Relaxed structures from a DFT study of Ca on Al's site in AlN (P63mc)

They can include metastable forms and reference structures, such as a clean host or a free molecule. Learned potentials proposed many of the starting structures, and made any amorphous part.

A periodic cell (Al149CaN150, charge +1, net moment 2 μB), relaxed in DD-r2SCAN (23.6% exact exchange):
300
Lattice="15.468 0 0 -7.734 13.3956 0 0 0 14.8518" pbc="T T T"
Al -0.001 1.786 -0.001
Al 6.186 1.79 0
Al 9.281 1.79 0
Al 4.641 4.464 -0.001
Al 7.733 4.465 -0.001
Al 10.826 4.464 -0.001
Al -0.001 7.144 0.001
Al 6.188 7.142 -0.001
Al 9.278 7.142 -0.001
Al -4.651 9.826 -0.001
Al -1.546 9.821 0.007
Al 1.544 9.821 0.007
Al 4.649 9.826 -0.001
Al -6.191 12.505 0
Al -3.104 12.51 0
Al -0.001 12.514 0
Al 3.102 12.51 0
Al 6.19 12.505 0
N -0.001 1.786 1.89
N 3.09 1.788 1.887
N 6.186 1.789 1.891
N 9.281 1.789 1.891
N 12.377 1.788 1.887
N -1.547 4.459 1.886
N 1.545 4.459 1.886
N 4.641 4.464 1.889
N 7.733 4.465 1.89
N 10.826 4.464 1.889
N -3.102 7.136 1.883
N -0.001 7.147 1.906
N 3.101 7.136 1.883
N 6.188 7.143 1.89
N 9.279 7.143 1.89
N -4.652 9.829 1.886
N -1.546 9.823 1.922
N 1.545 9.823 1.922
N 4.651 9.829 1.886
N 7.733 9.826 1.888
N -6.191 12.505 1.89
N -3.105 12.511 1.887
N -0.001 12.516 1.885
N 3.104 12.511 1.887
N 6.19 12.505 1.89
Al -3.118 8.918 2.442
Al 3.117 8.918 2.442
Al -1.552 11.635 2.442
Al 1.551 11.635 2.442
Al 1.544 0.896 2.472
Al 4.635 0.902 2.469
Al 7.733 0.905 2.473
Al 10.831 0.902 2.469
Al 13.922 0.896 2.472
Al -0.001 3.571 2.474
Al 3.093 3.572 2.471
Al 6.187 3.575 2.473
Al 9.28 3.575 2.473
Al 12.374 3.572 2.471
Al -1.557 6.241 2.46
Al 1.555 6.241 2.46
Al 4.645 6.246 2.473
Al 7.733 6.25 2.474
Al 10.821 6.246 2.473
Al -0.001 8.921 2.484
Al 6.193 8.928 2.469
Al 9.273 8.928 2.469
Al -4.648 11.613 2.469
Al 4.647 11.613 2.469
Al 7.733 11.611 2.472
N -1.566 6.24 4.341
N 1.565 6.24 4.341
N -3.125 8.918 4.331
N 3.124 8.918 4.331
N -1.553 11.644 4.332
N 1.552 11.644 4.332
N 1.546 0.894 4.364
N 4.637 0.903 4.36
N 7.733 0.899 4.369
N 10.829 0.903 4.36
N 13.921 0.894 4.364
N -0.001 3.573 4.366
N 3.097 3.57 4.36
N 6.188 3.573 4.365
N 9.279 3.573 4.365
N 12.369 3.57 4.36
N 4.645 6.248 4.367
N 7.733 6.249 4.366
N 10.822 6.248 4.367
N 6.194 8.926 4.36
N 9.272 8.926 4.36
N -4.643 11.61 4.364
N 4.642 11.61 4.364
N 7.733 11.609 4.364
N -0.001 8.94 4.458
Al -1.609 9.857 4.799
Al 1.607 9.857 4.799
Al -0.001 1.787 4.949
Al 3.089 1.79 4.946
Al 6.183 1.792 4.945
Al 9.283 1.792 4.945
Al 12.378 1.79 4.946
Al 4.64 4.461 4.947
Al 7.733 4.465 4.947
Al 10.826 4.461 4.947
Al -3.098 7.135 4.938
Al -0.001 7.067 4.937
Al 3.097 7.135 4.938
Al 6.19 7.141 4.947
Al 9.277 7.141 4.947
Al -4.661 9.824 4.933
Al 4.66 9.824 4.933
Al 7.733 9.824 4.944
Al -6.193 12.507 4.947
Al -3.108 12.522 4.931
Al -0.001 12.513 4.927
Al 3.107 12.522 4.931
Al 6.191 12.507 4.947
Al -1.553 4.456 4.95
Al 1.552 4.456 4.95
N -1.889 10.022 6.708
N 1.888 10.022 6.708
N -0.001 1.779 6.839
N 3.09 1.783 6.837
N 6.186 1.783 6.841
N 9.281 1.783 6.841
N 12.377 1.783 6.837
N -1.569 4.422 6.839
N 1.567 4.422 6.839
N 4.643 4.459 6.84
N 7.733 4.462 6.84
N 10.824 4.459 6.84
N -0.001 6.918 6.772
N -3.089 7.142 6.839
N 3.088 7.142 6.839
N 6.186 7.142 6.842
N 9.28 7.142 6.842
N -4.679 9.831 6.831
N 4.678 9.831 6.831
N 7.733 9.827 6.837
N -6.193 12.505 6.839
N -3.125 12.535 6.829
N -0.001 12.487 6.839
N 3.123 12.535 6.829
N 6.192 12.505 6.839
Ca -0.001 9.012 7.286
Al 1.543 0.895 7.425
Al 4.626 0.92 7.431
Al 7.733 0.912 7.427
Al 10.841 0.92 7.431
Al 13.924 0.895 7.425
Al -0.001 3.563 7.421
Al 3.101 3.559 7.431
Al 6.189 3.574 7.426
Al 9.277 3.574 7.426
Al 12.366 3.559 7.431
Al -1.548 6.196 7.429
Al 1.547 6.196 7.429
Al 4.645 6.237 7.426
Al 7.733 6.245 7.426
Al 10.822 6.237 7.426
Al 6.212 8.924 7.429
Al 9.255 8.924 7.429
Al -4.66 11.618 7.428
Al 4.658 11.618 7.428
Al 7.733 11.612 7.425
Al -3.218 8.887 7.465
Al 3.216 8.887 7.465
Al -1.592 11.739 7.469
Al 1.59 11.739 7.469
N 1.547 0.891 9.316
N 4.64 0.891 9.318
N 7.733 0.885 9.316
N 10.827 0.891 9.318
N 13.919 0.891 9.316
N -0.001 3.57 9.316
N 3.097 3.568 9.321
N 6.188 3.57 9.315
N 9.279 3.57 9.315
N 12.37 3.568 9.321
N -1.548 6.246 9.323
N 1.547 6.246 9.323
N 7.733 6.25 9.315
N 4.637 6.251 9.316
N 10.829 6.251 9.316
N -3.094 8.93 9.326
N 3.092 8.93 9.326
N 6.186 8.93 9.317
N 9.28 8.93 9.317
N -4.64 11.608 9.317
N -1.549 11.61 9.328
N 1.548 11.61 9.328
N 4.639 11.608 9.317
N 7.733 11.607 9.315
N -0.001 8.944 9.506
Al -0.001 1.785 9.9
Al 3.09 1.786 9.907
Al 6.186 1.787 9.905
Al 9.281 1.787 9.905
Al 12.377 1.786 9.907
Al -1.547 4.46 9.906
Al 1.546 4.46 9.906
Al 4.64 4.463 9.904
Al 7.733 4.464 9.903
Al 10.826 4.463 9.904
Al -3.089 7.134 9.916
Al -0.001 7.142 9.934
Al 3.088 7.134 9.916
Al 6.187 7.141 9.903
Al 9.28 7.141 9.903
Al -4.649 9.826 9.918
Al 4.647 9.826 9.918
Al 7.733 9.824 9.906
Al -6.191 12.504 9.903
Al -3.105 12.508 9.921
Al -0.001 12.504 9.93
Al 3.104 12.508 9.921
Al 6.19 12.504 9.903
Al -1.552 9.823 9.967
Al 1.55 9.823 9.967
N -0.001 1.784 11.79
N 3.093 1.784 11.794
N 6.187 1.785 11.792
N 9.279 1.785 11.792
N 12.374 1.784 11.794
N -1.549 4.461 11.796
N 1.548 4.461 11.796
N 4.641 4.464 11.792
N 7.733 4.464 11.791
N 10.826 4.464 11.792
N -3.094 7.146 11.804
N -0.001 7.126 11.827
N 3.092 7.146 11.804
N 6.187 7.143 11.791
N 9.279 7.143 11.791
N -4.644 9.823 11.801
N -1.569 9.836 11.843
N 1.568 9.836 11.843
N 4.643 9.823 11.801
N 7.733 9.823 11.793
N -6.188 12.502 11.791
N -3.096 12.505 11.803
N -0.001 12.499 11.812
N 3.094 12.505 11.803
N 6.187 12.502 11.791
Al 1.545 0.893 12.377
Al 4.638 0.898 12.381
Al 7.733 0.899 12.382
Al 10.828 0.898 12.381
Al 13.922 0.893 12.377
Al -0.001 3.569 12.377
Al 3.094 3.571 12.377
Al 6.187 3.573 12.377
Al 9.279 3.573 12.377
Al 12.373 3.571 12.377
Al -1.548 6.243 12.391
Al 1.547 6.243 12.391
Al 4.643 6.249 12.378
Al 7.733 6.249 12.377
Al 10.824 6.249 12.378
Al -3.104 8.928 12.403
Al -0.001 8.927 12.368
Al 3.103 8.928 12.403
Al 6.191 8.927 12.38
Al 9.276 8.927 12.38
Al -4.646 11.611 12.383
Al -1.554 11.616 12.407
Al 1.553 11.616 12.407
Al 4.644 11.611 12.383
Al 7.733 11.61 12.377
N 1.545 0.893 14.266
N 4.64 0.897 14.269
N 7.733 0.899 14.269
N 10.827 0.897 14.269
N 13.921 0.893 14.266
N -0.001 3.57 14.265
N 3.095 3.572 14.266
N 6.187 3.573 14.267
N 9.279 3.573 14.267
N 12.372 3.572 14.266
N -1.549 6.248 14.28
N 1.548 6.248 14.28
N 4.644 6.249 14.266
N 10.823 6.249 14.266
N 7.733 6.25 14.266
N -3.099 8.93 14.291
N -0.001 8.932 14.279
N 3.097 8.93 14.291
N 6.189 8.928 14.268
N 9.277 8.928 14.268
N -4.645 11.611 14.269
N -1.55 11.614 14.294
N 1.548 11.614 14.294
N 4.643 11.611 14.269
N 7.733 11.609 14.267
Al 3.09 1.788 14.85
Al 12.376 1.788 14.85
Al -1.547 4.459 14.85
Al 1.546 4.459 14.85
Al -3.1 7.136 14.85
Al 3.099 7.136 14.85
Al 7.733 9.824 14.85

A periodic cell (Al149CaN150, net moment 1 μB), relaxed in DD-r2SCAN (23.6% exact exchange):
300
Lattice="15.468 0 0 -7.734 13.3956 0 0 0 14.8518" pbc="T T T"
Al -0.002 1.786 0
Al 3.091 1.789 -0.001
Al 6.187 1.789 0
Al 9.281 1.788 -0.001
Al 12.374 1.786 -0.001
Al -1.548 4.459 0
Al 7.733 4.465 0
Al 10.825 4.463 0
Al -3.101 7.136 0
Al 9.277 7.142 0
Al -4.651 9.827 0
Al -1.542 9.82 0.003
Al 7.73 9.824 -0.001
Al -6.193 12.505 0.001
Al -3.102 12.51 0
Al 0.003 12.512 0
Al 3.098 12.506 0
Al 6.186 12.503 0
N -0.002 1.786 1.89
N 3.089 1.788 1.888
N 6.186 1.789 1.89
N 9.28 1.788 1.89
N 12.374 1.786 1.887
N -1.548 4.458 1.886
N 1.545 4.459 1.884
N 4.64 4.465 1.889
N 7.733 4.465 1.891
N 10.825 4.464 1.89
N -3.104 7.136 1.882
N -0.001 7.148 1.898
N 3.1 7.14 1.881
N 6.187 7.144 1.889
N 9.278 7.143 1.89
N -4.655 9.829 1.886
N -1.546 9.823 1.914
N 1.542 9.822 1.898
N 4.645 9.828 1.884
N 7.73 9.825 1.888
N -6.193 12.505 1.891
N -3.106 12.511 1.886
N 0.001 12.515 1.882
N 3.099 12.507 1.886
N 6.186 12.504 1.89
Al -3.116 8.921 2.441
Al -1.55 11.633 2.441
Al 1.543 0.896 2.474
Al 4.636 0.902 2.47
Al 7.734 0.9 2.475
Al 10.828 0.895 2.473
Al 13.919 0.894 2.475
Al -0.001 3.572 2.476
Al 3.092 3.574 2.473
Al 6.185 3.575 2.475
Al 9.279 3.573 2.475
Al 12.373 3.57 2.473
Al -1.554 6.244 2.459
Al 1.555 6.245 2.46
Al 10.821 6.247 2.475
Al 4.641 6.251 2.476
Al 7.731 6.251 2.475
Al 0.007 8.926 2.497
Al 3.102 8.926 2.46
Al 6.185 8.93 2.473
Al 9.27 8.929 2.47
Al -4.649 11.614 2.47
Al 1.549 11.619 2.459
Al 4.64 11.61 2.476
Al 7.729 11.61 2.474
N -1.569 6.237 4.337
N 1.566 6.238 4.336
N -3.13 8.919 4.327
N 3.114 8.92 4.336
N -1.556 11.646 4.327
N 1.548 11.635 4.337
N 1.545 0.894 4.365
N 4.637 0.905 4.36
N 7.733 0.9 4.368
N 10.827 0.9 4.36
N 13.92 0.893 4.365
N -0.001 3.573 4.367
N 3.097 3.571 4.361
N 6.187 3.573 4.366
N 9.278 3.573 4.365
N 12.368 3.568 4.36
N 4.644 6.249 4.366
N 7.732 6.25 4.366
N 10.821 6.248 4.368
N -0.009 8.935 4.44
N 6.19 8.927 4.361
N 9.269 8.927 4.36
N -4.645 11.612 4.364
N 4.639 11.609 4.367
N 7.732 11.609 4.365
Al -1.602 9.855 4.796
Al 3.089 1.792 4.948
Al 6.186 1.791 4.948
Al 9.283 1.789 4.948
Al 12.373 1.786 4.95
Al 7.733 4.465 4.949
Al 10.826 4.461 4.948
Al -3.096 7.137 4.935
Al 0.001 7.076 4.936
Al 3.093 7.144 4.946
Al 9.276 7.142 4.948
Al -4.663 9.824 4.933
Al 7.726 9.824 4.948
Al 1.606 9.856 4.936
Al -6.195 12.506 4.949
Al -3.106 12.521 4.933
Al 0.005 12.507 4.935
Al -0.003 1.787 4.951
Al -1.554 4.457 4.951
Al 1.552 4.461 4.953
Al 4.64 4.466 4.95
Al 6.186 7.144 4.95
Al 4.646 9.821 4.953
Al 3.097 12.512 4.951
Al 6.185 12.504 4.951
N -1.918 10.037 6.695
N -0.001 1.779 6.841
N 3.091 1.784 6.839
N 6.189 1.785 6.843
N 9.282 1.79 6.842
N 12.375 1.785 6.84
N -1.574 4.413 6.839
N 1.571 4.419 6.841
N 4.646 4.462 6.843
N 7.735 4.464 6.841
N 10.824 4.461 6.842
N -0.003 6.883 6.76
N -3.087 7.145 6.839
N 3.094 7.144 6.841
N 6.192 7.141 6.843
N 9.282 7.143 6.843
N -4.689 9.833 6.83
N 4.693 9.825 6.841
N 7.734 9.826 6.839
N 1.771 9.956 6.76
N -6.195 12.506 6.84
N -3.126 12.539 6.83
N 0.003 12.496 6.839
N 6.193 12.506 6.841
N 3.125 12.551 6.839
Ca -0.082 8.977 7.329
Al 1.543 0.896 7.425
Al 4.63 0.921 7.43
Al 7.743 0.901 7.426
Al 10.837 0.911 7.432
Al 13.92 0.893 7.425
Al 0.001 3.565 7.42
Al 3.104 3.562 7.431
Al 6.19 3.575 7.427
Al 9.278 3.573 7.427
Al 12.363 3.555 7.432
Al -1.545 6.186 7.425
Al 1.553 6.205 7.421
Al 7.733 6.247 7.427
Al 10.824 6.239 7.426
Al 4.639 6.252 7.425
Al 3.136 8.948 7.421
Al 6.201 8.926 7.431
Al 9.25 8.925 7.43
Al -4.659 11.62 7.427
Al 1.604 11.64 7.425
Al 4.647 11.611 7.42
Al 7.729 11.611 7.425
Al -3.226 8.893 7.46
Al -1.581 11.742 7.46
N 1.548 0.892 9.317
N 4.641 0.892 9.319
N 7.734 0.889 9.317
N 10.828 0.898 9.323
N 13.921 0.893 9.317
N 0 3.57 9.316
N 3.099 3.567 9.322
N 6.189 3.571 9.317
N 9.279 3.572 9.318
N 12.37 3.569 9.323
N -1.549 6.244 9.323
N 1.547 6.246 9.322
N 7.736 6.25 9.317
N 4.641 6.25 9.318
N 10.83 6.253 9.317
N -3.095 8.932 9.324
N 3.098 8.932 9.322
N 6.193 8.928 9.322
N 9.281 8.93 9.319
N -4.64 11.609 9.318
N -1.549 11.609 9.324
N 1.552 11.614 9.323
N 4.642 11.61 9.316
N 7.735 11.608 9.317
N -0.011 8.936 9.557
Al -0.001 1.786 9.9
Al 3.092 1.786 9.906
Al 6.189 1.787 9.903
Al 9.282 1.787 9.904
Al 12.375 1.785 9.907
Al -1.547 4.46 9.905
Al 1.548 4.463 9.903
Al 4.641 4.466 9.902
Al 7.734 4.465 9.903
Al 10.827 4.463 9.904
Al -3.086 7.136 9.914
Al 0.002 7.137 9.943
Al 3.089 7.146 9.901
Al 6.187 7.143 9.902
Al 9.281 7.142 9.903
Al -4.648 9.827 9.917
Al 1.554 9.825 9.943
Al 4.642 9.823 9.903
Al 7.732 9.824 9.906
Al -6.191 12.504 9.902
Al -3.101 12.507 9.917
Al 0.011 12.5 9.914
Al 3.098 12.505 9.905
Al 6.186 12.503 9.9
Al -1.554 9.827 9.977
N 0 1.784 11.791
N 3.093 1.784 11.794
N 6.187 1.786 11.792
N 9.28 1.787 11.793
N 12.375 1.785 11.795
N -1.55 4.46 11.797
N 1.549 4.459 11.795
N 4.642 4.464 11.792
N 7.734 4.465 11.792
N 10.826 4.465 11.793
N -3.094 7.146 11.804
N -0.001 7.115 11.835
N 3.093 7.144 11.798
N 6.188 7.143 11.792
N 9.28 7.144 11.792
N -4.646 9.823 11.802
N 1.571 9.838 11.835
N 4.646 9.824 11.795
N 7.735 9.824 11.794
N -6.188 12.503 11.792
N -3.097 12.507 11.802
N -0.002 12.501 11.804
N 3.096 12.508 11.797
N 6.188 12.503 11.791
N -1.578 9.841 11.85
Al 0.002 8.929 12.345
Al 1.545 0.894 12.377
Al 4.639 0.899 12.38
Al 7.734 0.896 12.378
Al 10.828 0.895 12.378
Al 13.922 0.892 12.376
Al 0 3.57 12.376
Al 3.095 3.571 12.376
Al 6.187 3.573 12.377
Al 9.279 3.573 12.378
Al 12.372 3.57 12.378
Al -1.548 6.242 12.393
Al 1.551 6.243 12.389
Al 10.825 6.249 12.378
Al 4.64 6.251 12.374
Al 7.732 6.25 12.377
Al -3.105 8.929 12.405
Al 3.102 8.93 12.39
Al 6.188 8.929 12.376
Al 9.275 8.928 12.38
Al -4.645 11.612 12.382
Al -1.552 11.62 12.405
Al 1.554 11.615 12.394
Al 4.642 11.61 12.376
Al 7.732 11.61 12.377
N 1.545 0.893 14.267
N 4.639 0.897 14.268
N 7.733 0.899 14.266
N 10.826 0.896 14.267
N 13.921 0.893 14.267
N -0.001 3.57 14.265
N 3.095 3.572 14.266
N 6.187 3.573 14.267
N 9.279 3.573 14.267
N 12.371 3.571 14.267
N -1.552 6.247 14.281
N 1.55 6.248 14.279
N 4.643 6.249 14.264
N 10.822 6.249 14.266
N 7.733 6.25 14.267
N -3.101 8.929 14.292
N -0.002 8.931 14.263
N 3.098 8.929 14.279
N 6.188 8.929 14.266
N 9.276 8.929 14.268
N -4.645 11.612 14.269
N -1.55 11.616 14.292
N 1.548 11.615 14.281
N 4.642 11.611 14.265
N 7.732 11.61 14.267
Al 0 7.148 14.848
Al 3.098 7.141 14.85
Al 1.543 9.82 14.848
Al 1.546 4.461 14.85
Al 4.64 4.466 14.85
Al 6.186 7.144 14.85
Al 4.643 9.826 14.85

A periodic cell (Al149CaN150, charge -1), relaxed in DD-r2SCAN (23.6% exact exchange):
300
Lattice="15.468 0 0 -7.734 13.3956 0 0 0 14.8518" pbc="T T T"
Al -0.001 1.786 0.001
Al 3.092 1.786 -0.001
Al 6.186 1.787 -0.001
Al 9.279 1.787 -0.001
Al 12.373 1.786 -0.001
Al -1.548 4.46 -0.001
Al 1.546 4.46 0
Al 4.64 4.465 -0.001
Al 7.733 4.466 0.001
Al 10.825 4.465 -0.001
Al -3.101 7.141 -0.001
Al 3.098 7.141 -0.001
Al 6.187 7.144 -0.001
Al 9.279 7.144 -0.001
Al -4.646 9.826 -0.001
Al 4.644 9.826 0
Al 7.733 9.824 -0.001
Al -6.189 12.503 0.001
Al -3.099 12.506 -0.001
Al -0.001 12.51 -0.001
Al 3.097 12.506 0
Al 6.186 12.503 0.001
N -0.001 1.785 1.891
N 3.091 1.786 1.888
N 6.186 1.788 1.889
N 9.279 1.788 1.889
N 12.374 1.786 1.888
N -1.548 4.457 1.884
N 1.545 4.457 1.884
N 4.64 4.465 1.889
N 7.733 4.466 1.891
N 10.825 4.465 1.889
N -3.104 7.14 1.879
N -0.001 7.149 1.89
N 3.101 7.14 1.879
N 6.187 7.144 1.889
N 9.278 7.144 1.889
N -4.649 9.828 1.884
N -1.544 9.822 1.89
N 1.542 9.822 1.89
N 4.647 9.828 1.884
N 7.733 9.825 1.888
N -6.19 12.504 1.891
N -3.103 12.507 1.884
N -0.001 12.513 1.879
N 3.1 12.507 1.884
N 6.187 12.504 1.891
Al 1.546 0.893 2.476
Al 4.638 0.894 2.474
Al 7.733 0.895 2.477
Al 10.827 0.894 2.474
Al 13.919 0.893 2.476
Al -0.001 3.572 2.477
Al 3.093 3.571 2.474
Al 6.186 3.572 2.476
Al 9.28 3.572 2.476
Al 12.372 3.571 2.474
Al -1.555 6.248 2.457
Al 1.552 6.248 2.457
Al 4.64 6.251 2.477
Al 7.733 6.252 2.476
Al 10.825 6.251 2.477
Al -3.102 8.927 2.457
Al -0.001 8.931 2.506
Al 3.099 8.927 2.457
Al 6.187 8.931 2.474
Al 9.278 8.931 2.474
Al -4.642 11.61 2.477
Al -1.548 11.618 2.457
Al 1.546 11.618 2.457
Al 4.639 11.61 2.477
Al 7.733 11.609 2.477
N -1.571 6.235 4.331
N 1.569 6.235 4.331
N -3.121 8.919 4.331
N 3.118 8.919 4.331
N -1.551 11.638 4.331
N 1.548 11.638 4.331
N 1.546 0.893 4.366
N 4.638 0.9 4.361
N 7.733 0.9 4.367
N 10.827 0.9 4.361
N 13.92 0.893 4.366
N -0.001 3.572 4.367
N 3.098 3.568 4.361
N 6.187 3.573 4.366
N 9.278 3.573 4.366
N 12.367 3.568 4.361
N 4.645 6.248 4.367
N 10.82 6.248 4.367
N 7.733 6.25 4.366
N -0.001 8.931 4.423
N 6.192 8.928 4.361
N 9.273 8.928 4.361
N -4.642 11.61 4.367
N 4.64 11.61 4.367
N 7.733 11.609 4.366
Al -3.093 7.146 4.943
Al -0.001 7.084 4.93
Al 3.09 7.146 4.943
Al -1.6 9.854 4.931
Al 1.598 9.854 4.93
Al -0.001 12.5 4.943
Al -0.001 1.786 4.954
Al 3.094 1.787 4.952
Al 6.185 1.787 4.951
Al 9.28 1.787 4.951
Al 12.372 1.787 4.952
Al -1.554 4.462 4.953
Al 1.551 4.462 4.953
Al 4.639 4.465 4.951
Al 7.733 4.466 4.95
Al 10.826 4.465 4.951
Al 6.187 7.145 4.951
Al 9.279 7.145 4.951
Al -4.648 9.821 4.953
Al 4.645 9.821 4.953
Al 7.733 9.822 4.952
Al -6.189 12.503 4.954
Al -3.095 12.51 4.953
Al 3.093 12.51 4.953
Al 6.186 12.503 4.954
N -0.001 6.841 6.742
N -1.811 9.975 6.742
N 1.808 9.975 6.742
N -0.001 1.778 6.842
N 3.092 1.786 6.842
N 6.187 1.792 6.844
N 9.278 1.792 6.844
N 12.373 1.786 6.842
N -1.579 4.408 6.841
N 1.576 4.408 6.84
N 4.645 4.464 6.844
N 7.733 4.465 6.841
N 10.82 4.464 6.844
N -3.094 7.145 6.84
N 3.091 7.145 6.84
N 6.19 7.14 6.844
N 9.275 7.14 6.844
N -4.707 9.826 6.841
N 4.704 9.826 6.841
N 7.733 9.824 6.842
N -6.196 12.507 6.842
N -0.001 12.502 6.841
N 6.193 12.507 6.842
N -3.129 12.558 6.841
N 3.127 12.558 6.841
Al 1.546 0.894 7.424
Al 4.633 0.913 7.432
Al 7.733 0.89 7.424
Al 10.833 0.913 7.432
Al 13.919 0.894 7.424
Al -0.001 3.567 7.418
Al 3.106 3.557 7.432
Al 6.19 3.575 7.427
Al 9.276 3.575 7.427
Al 12.359 3.557 7.432
Al -1.554 6.192 7.415
Al 1.551 6.192 7.415
Al 7.733 6.247 7.427
Al 4.637 6.253 7.424
Al 10.829 6.253 7.424
Ca -0.001 8.93 7.378
Al 6.206 8.926 7.432
Al 9.259 8.926 7.432
Al -3.149 8.955 7.415
Al 3.147 8.955 7.415
Al -4.647 11.613 7.418
Al -1.597 11.645 7.415
Al 1.594 11.644 7.415
Al 4.644 11.613 7.418
Al 7.733 11.609 7.425
N 1.546 0.894 9.318
N 4.639 0.9 9.324
N 7.733 0.893 9.319
N 10.827 0.9 9.324
N 13.919 0.894 9.318
N -0.001 3.571 9.317
N 3.098 3.569 9.324
N 6.188 3.574 9.319
N 9.278 3.574 9.319
N 12.367 3.569 9.324
N -1.549 6.245 9.32
N 1.546 6.245 9.32
N 7.733 6.249 9.319
N 4.639 6.252 9.319
N 10.826 6.252 9.319
N -3.101 8.934 9.32
N 3.098 8.934 9.32
N 6.192 8.928 9.324
N 9.274 8.928 9.324
N -4.643 11.611 9.317
N -1.554 11.614 9.321
N 1.551 11.614 9.321
N 4.641 11.611 9.317
N 7.733 11.609 9.318
N -0.001 8.931 9.615
Al -0.001 1.787 9.899
Al 3.092 1.786 9.906
Al 6.187 1.787 9.902
Al 9.278 1.787 9.902
Al 12.373 1.786 9.906
Al -1.55 4.463 9.902
Al 1.547 4.463 9.902
Al 4.64 4.467 9.902
Al 7.733 4.466 9.903
Al 10.825 4.467 9.902
Al -3.089 7.148 9.898
Al 3.086 7.148 9.898
Al 6.185 7.143 9.902
Al 9.28 7.143 9.902
Al -4.644 9.823 9.902
Al 4.642 9.823 9.902
Al 7.733 9.824 9.906
Al -6.188 12.503 9.899
Al -3.096 12.505 9.902
Al -0.001 12.496 9.898
Al 3.093 12.505 9.902
Al 6.186 12.503 9.899
Al -0.001 7.13 9.955
Al -1.561 9.831 9.955
Al 1.558 9.831 9.955
N -0.001 1.784 11.791
N 3.091 1.786 11.796
N 6.186 1.788 11.793
N 9.279 1.788 11.793
N 12.374 1.786 11.796
N -1.552 4.458 11.795
N 1.549 4.458 11.795
N 4.641 4.465 11.793
N 7.733 4.466 11.794
N 10.824 4.465 11.793
N -3.095 7.145 11.797
N -0.001 7.103 11.843
N 3.092 7.145 11.797
N 6.188 7.143 11.793
N 9.278 7.143 11.793
N -4.65 9.824 11.795
N -1.584 9.844 11.843
N 1.581 9.844 11.843
N 4.648 9.824 11.795
N 7.733 9.825 11.796
N -6.19 12.504 11.791
N -3.1 12.51 11.795
N -0.001 12.503 11.797
N 3.097 12.51 11.795
N 6.188 12.504 11.791
Al -0.001 8.931 12.318
Al 1.544 0.893 12.376
Al 4.638 0.896 12.376
Al 7.733 0.894 12.374
Al 10.827 0.896 12.376
Al 13.921 0.893 12.376
Al -0.001 3.571 12.374
Al 3.094 3.57 12.376
Al 6.187 3.573 12.377
Al 9.279 3.573 12.377
Al 12.371 3.57 12.376
Al -1.554 6.241 12.392
Al 1.551 6.241 12.392
Al 4.639 6.252 12.374
Al 7.733 6.251 12.377
Al 10.826 6.251 12.374
Al -3.107 8.931 12.392
Al 3.104 8.931 12.392
Al 6.189 8.93 12.376
Al 9.277 8.93 12.376
Al -4.643 11.611 12.374
Al -1.554 11.62 12.392
Al 1.552 11.62 12.392
Al 4.641 11.611 12.375
Al 7.733 11.611 12.376
N -0.001 8.931 14.245
N 1.545 0.893 14.267
N 4.639 0.896 14.266
N 7.733 0.899 14.264
N 10.826 0.896 14.266
N 13.921 0.893 14.267
N -0.001 3.569 14.264
N 3.095 3.571 14.266
N 6.187 3.573 14.267
N 9.279 3.573 14.267
N 12.37 3.571 14.266
N -1.554 6.246 14.28
N 1.552 6.246 14.28
N 4.644 6.249 14.264
N 10.821 6.249 14.263
N 7.733 6.251 14.267
N -3.103 8.928 14.28
N 3.1 8.928 14.28
N 6.189 8.929 14.266
N 9.277 8.929 14.266
N -4.645 11.612 14.264
N -1.55 11.618 14.28
N 1.547 11.618 14.28
N 4.642 11.612 14.264
N 7.733 11.611 14.267
Al -0.001 7.153 14.842
Al -1.541 9.82 14.842
Al 1.538 9.82 14.842
